Relaxed structures: Pmmn CuTe(001) on I41/amd NbBO4(100)

8 cells of CuTe(001) on 3 of NbBO4(100), with [100] along [010]; the film is strained by +3.2% and −2.7% in the plane and −0.7% along its normal. The learned potential PET-MAD placed the film on the substrate, for up to three pairs of terminations. DFT then relaxed up to 6 Å on each side of the interface, with the rest of the substrate held and the rest of the film rigid, and the same atoms of each slab alone.

The interface (36 B, 32 Cu, 36 Nb, 144 O and 32 Te atoms), relaxed in r2SCAN+rVV10:
280
Lattice="0 6.2162 0 -16.4464 0 0 0 0 44.8" pbc="T T F"
O -11.251 0 6.838
O -5.769 0 6.838
O -0.287 0 6.838
O -12.048 3.107 6.839
O -6.566 3.107 6.839
O -1.083 3.107 6.839
O -13.323 1.085 7.788
O -7.841 1.085 7.788
O -2.359 1.085 7.788
O -15.457 2.02 7.788
O -9.975 2.02 7.788
O -4.492 2.02 7.788
B -10.985 3.105 7.807
B -5.503 3.105 7.807
B -0.021 3.105 7.807
O -15.458 4.192 7.786
O -9.976 4.192 7.786
O -4.494 4.192 7.786
O -13.324 5.128 7.786
O -7.841 5.128 7.786
O -2.359 5.128 7.786
B -12.314 6.214 7.808
B -6.832 6.214 7.808
B -1.349 6.214 7.808
Nb -13.617 3.107 7.962
Nb -8.135 3.107 7.962
Nb -2.653 3.107 7.962
Nb -15.163 6.213 7.961
Nb -9.681 6.213 7.961
Nb -4.199 6.213 7.961
O -11.867 3.106 9.066
O -6.385 3.106 9.066
O -0.903 3.106 9.066
O -11.431 6.214 9.064
O -5.949 6.214 9.064
O -0.467 6.214 9.064
O -14.101 3.109 9.921
O -8.618 3.109 9.921
O -3.136 3.109 9.921
O -14.678 6.215 9.921
O -9.196 6.215 9.921
O -3.714 6.215 9.921
Nb -10.975 0 11.039
Nb -5.493 0 11.039
Nb -0.011 0 11.039
O -12.759 1.111 11.047
O -7.277 1.111 11.047
O -1.794 1.111 11.047
O -16.021 1.996 11.048
O -10.539 1.996 11.048
O -5.057 1.996 11.048
B -15.071 3.107 11.043
Nb -12.323 3.108 11.04
B -9.589 3.107 11.043
Nb -6.841 3.108 11.04
B -4.107 3.107 11.043
Nb -1.359 3.108 11.04
O -16.022 4.22 11.049
O -10.54 4.22 11.049
O -5.058 4.22 11.049
O -12.759 5.104 11.049
O -7.277 5.104 11.049
O -1.794 5.104 11.049
B -13.71 6.215 11.043
B -8.228 6.215 11.043
B -2.746 6.215 11.043
O -14.664 0 12.15
O -9.182 0 12.15
O -3.7 0 12.15
O -14.117 3.108 12.15
O -8.635 3.108 12.15
O -3.153 3.108 12.15
O -11.376 0 13.036
O -5.894 0 13.036
O -0.412 0 13.036
O -11.923 3.108 13.036
O -6.441 3.108 13.036
O -0.958 3.108 13.036
Nb -15.076 0 14.147
B -12.335 0 14.147
Nb -9.594 0 14.147
B -6.853 0 14.147
Nb -4.112 0 14.147
B -1.371 0 14.147
O -13.293 1.111 14.147
O -7.811 1.111 14.147
O -2.329 1.111 14.147
O -15.488 1.997 14.147
O -10.006 1.997 14.147
O -4.524 1.997 14.147
Nb -13.705 3.108 14.147
B -10.964 3.108 14.147
Nb -8.223 3.108 14.147
B -5.482 3.108 14.147
Nb -2.741 3.108 14.147
B 0 3.108 14.147
O -15.488 4.219 14.147
O -10.006 4.219 14.147
O -4.524 4.219 14.147
O -13.293 5.105 14.147
O -7.811 5.105 14.147
O -2.329 5.105 14.147
O -11.376 0 15.258
O -5.894 0 15.258
O -0.412 0 15.258
O -11.923 3.108 15.258
O -6.441 3.108 15.258
O -0.958 3.108 15.258
O -14.664 0 16.144
O -9.182 0 16.144
O -3.7 0 16.144
O -14.117 3.108 16.144
O -8.635 3.108 16.144
O -3.153 3.108 16.144
B -13.705 0 17.255
Nb -10.964 0 17.255
B -8.223 0 17.255
Nb -5.482 0 17.255
B -2.741 0 17.255
Nb 0 0 17.255
O -12.747 1.111 17.255
O -7.265 1.111 17.255
O -1.783 1.111 17.255
O -16.034 1.997 17.255
O -10.552 1.997 17.255
O -5.07 1.997 17.255
B -15.076 3.108 17.255
Nb -12.335 3.108 17.255
B -9.594 3.108 17.255
Nb -6.853 3.108 17.255
B -4.112 3.108 17.255
Nb -1.371 3.108 17.255
O -16.034 4.219 17.255
O -10.552 4.219 17.255
O -5.07 4.219 17.255
O -12.747 5.105 17.255
O -7.265 5.105 17.255
O -1.783 5.105 17.255
O -14.664 0 18.366
O -9.182 0 18.366
O -3.7 0 18.366
O -14.117 3.108 18.366
O -8.635 3.108 18.366
O -3.153 3.108 18.366
O -11.376 0 19.252
O -5.894 0 19.252
O -0.412 0 19.252
O -11.923 3.108 19.252
O -6.441 3.108 19.252
O -0.958 3.108 19.252
Nb -15.066 0 20.363
B -12.331 0 20.358
Nb -9.582 0 20.362
B -6.85 0 20.355
Nb -4.098 0 20.358
B -1.364 0 20.36
O -13.282 1.112 20.36
O -7.8 1.113 20.358
O -2.318 1.112 20.357
O -15.499 1.995 20.36
O -10.017 1.995 20.356
O -4.535 1.995 20.358
Nb -13.716 3.108 20.363
B -10.97 3.108 20.359
Nb -8.237 3.108 20.358
B -5.484 3.108 20.355
Nb -2.752 3.108 20.363
B -0.004 3.108 20.359
O -15.499 4.22 20.36
O -10.017 4.221 20.357
O -4.535 4.221 20.358
O -13.282 5.103 20.36
O -7.8 5.103 20.358
O -2.318 5.103 20.357
O -11.353 -0.001 21.481
O -0.392 -0.001 21.483
O -11.942 3.108 21.483
O -6.46 3.108 21.481
O -0.982 3.108 21.482
O -5.875 6.215 21.482
O -14.171 3.107 22.336
O -8.695 3.107 22.329
O -3.212 3.107 22.343
O -14.611 6.215 22.338
O -9.122 6.215 22.342
O -3.641 6.214 22.329
Nb -6.926 3.106 23.432
Nb -1.442 3.107 23.447
Nb -10.894 6.215 23.443
Nb -5.408 6.214 23.434
Nb -12.414 3.107 23.451
Nb -16.368 6.215 23.453
O -12.711 1.083 23.597
O -7.226 1.081 23.621
O -1.744 1.083 23.606
O -16.07 2.023 23.598
O -10.591 2.023 23.61
O -5.109 2.023 23.619
B -15.059 3.107 23.571
B -9.581 3.106 23.569
B -4.089 3.106 23.584
O -16.07 4.191 23.596
O -10.59 4.191 23.609
O -5.109 4.189 23.618
O -12.711 5.131 23.599
O -7.226 5.131 23.622
O -1.744 5.131 23.607
B -13.724 6.215 23.573
B -8.245 6.214 23.583
B -2.753 6.215 23.567
O -8.513 3.105 24.536
O -3.818 6.212 24.536
O -14.006 3.106 24.551
O -3.027 3.106 24.559
O -14.776 6.214 24.555
O -9.31 6.213 24.555
Te -12.381 1.496 27.225
Te -0.159 1.504 27.209
Te -12.378 4.616 27.224
Te -0.156 4.603 27.208
Te -4.283 4.608 27.348
Te -8.277 1.502 27.366
Te -4.283 1.521 27.351
Te -8.279 4.628 27.366
Cu -14.498 1.503 28.762
Cu -14.496 4.606 28.761
Cu -10.376 1.518 28.893
Cu -2.173 1.489 28.868
Cu -10.376 4.601 28.895
Cu -2.173 4.628 28.866
Cu -6.275 1.506 29.015
Cu -6.275 4.619 29.014
Cu -12.428 3.059 29.428
Cu -0.123 3.058 29.416
Cu -12.424 6.164 29.431
Cu -0.118 6.164 29.413
Cu -8.32 3.063 29.572
Cu -4.231 3.062 29.552
Cu -8.321 6.168 29.569
Cu -4.23 6.168 29.556
Te -14.501 3.053 30.982
Te -14.501 6.162 30.981
Te -10.418 3.059 31.104
Te -2.134 3.059 31.076
Te -10.415 6.17 31.099
Te -2.131 6.166 31.084
Te -6.272 3.063 31.199
Te -6.27 6.171 31.2
Te -12.442 1.501 34.294
Te -8.33 1.501 34.294
Te -4.218 1.501 34.294
Te -0.107 1.501 34.294
Te -12.442 4.609 34.294
Te -8.33 4.609 34.294
Te -4.218 4.609 34.294
Te -0.107 4.609 34.294
Cu -14.493 1.511 35.892
Cu -10.382 1.511 35.892
Cu -6.27 1.511 35.892
Cu -2.159 1.511 35.892
Cu -14.493 4.619 35.892
Cu -10.382 4.619 35.892
Cu -6.27 4.619 35.892
Cu -2.159 4.619 35.892
Cu -12.443 3.058 36.507
Cu -8.331 3.058 36.507
Cu -4.22 3.058 36.507
Cu -0.108 3.058 36.507
Cu -12.443 6.166 36.507
Cu -8.331 6.166 36.507
Cu -4.22 6.166 36.507
Cu -0.108 6.166 36.507
Te -14.503 3.053 38.115
Te -10.391 3.053 38.115
Te -6.279 3.053 38.115
Te -2.168 3.053 38.115
Te -14.503 6.161 38.115
Te -10.391 6.161 38.115
Te -6.279 6.161 38.115
Te -2.168 6.161 38.115

The strained slab of Pmmn CuTe(001) alone (32 Cu and 32 Te atoms), relaxed in r2SCAN+rVV10:
64
Lattice="0 6.2162 0 -16.4464 0 0 0 0 24" pbc="T T F"
Te -12.445 1.497 6.623
Te -8.334 1.498 6.623
Te -4.222 1.499 6.624
Te -0.11 1.498 6.624
Te -12.444 4.608 6.63
Te -8.333 4.607 6.63
Te -4.221 4.603 6.629
Te -0.11 4.603 6.628
Cu -14.502 1.501 8.224
Cu -10.389 1.501 8.224
Cu -6.278 1.496 8.224
Cu -2.166 1.483 8.224
Cu -14.5 4.601 8.226
Cu -10.389 4.601 8.227
Cu -6.277 4.605 8.227
Cu -2.166 4.619 8.227
Cu -12.445 3.041 8.834
Cu -8.333 3.042 8.834
Cu -4.221 3.045 8.833
Cu -0.111 3.048 8.832
Cu -12.445 6.168 8.833
Cu -8.333 6.168 8.834
Cu -4.223 6.167 8.835
Cu -0.109 6.163 8.835
Te -14.501 3.054 10.424
Te -10.389 3.054 10.424
Te -6.277 3.054 10.422
Te -2.166 3.051 10.418
Te -14.5 6.159 10.421
Te -10.389 6.158 10.421
Te -6.277 6.158 10.423
Te -2.166 6.157 10.428
Te -12.445 1.497 13.52
Te -8.333 1.497 13.52
Te -4.221 1.497 13.52
Te -0.11 1.497 13.52
Te -12.445 4.605 13.52
Te -8.333 4.605 13.52
Te -4.221 4.605 13.52
Te -0.11 4.605 13.52
Cu -14.496 1.508 15.119
Cu -10.385 1.508 15.119
Cu -6.273 1.508 15.119
Cu -2.162 1.508 15.119
Cu -14.496 4.616 15.119
Cu -10.385 4.616 15.119
Cu -6.273 4.616 15.119
Cu -2.162 4.616 15.119
Cu -12.446 3.054 15.733
Cu -8.334 3.054 15.733
Cu -4.223 3.054 15.733
Cu -0.111 3.054 15.733
Cu -12.446 6.162 15.733
Cu -8.334 6.162 15.733
Cu -4.223 6.162 15.733
Cu -0.111 6.162 15.733
Te -14.506 3.049 17.342
Te -10.394 3.049 17.342
Te -6.282 3.049 17.342
Te -2.171 3.049 17.342
Te -14.506 6.157 17.342
Te -10.394 6.157 17.342
Te -6.282 6.157 17.342
Te -2.171 6.157 17.342
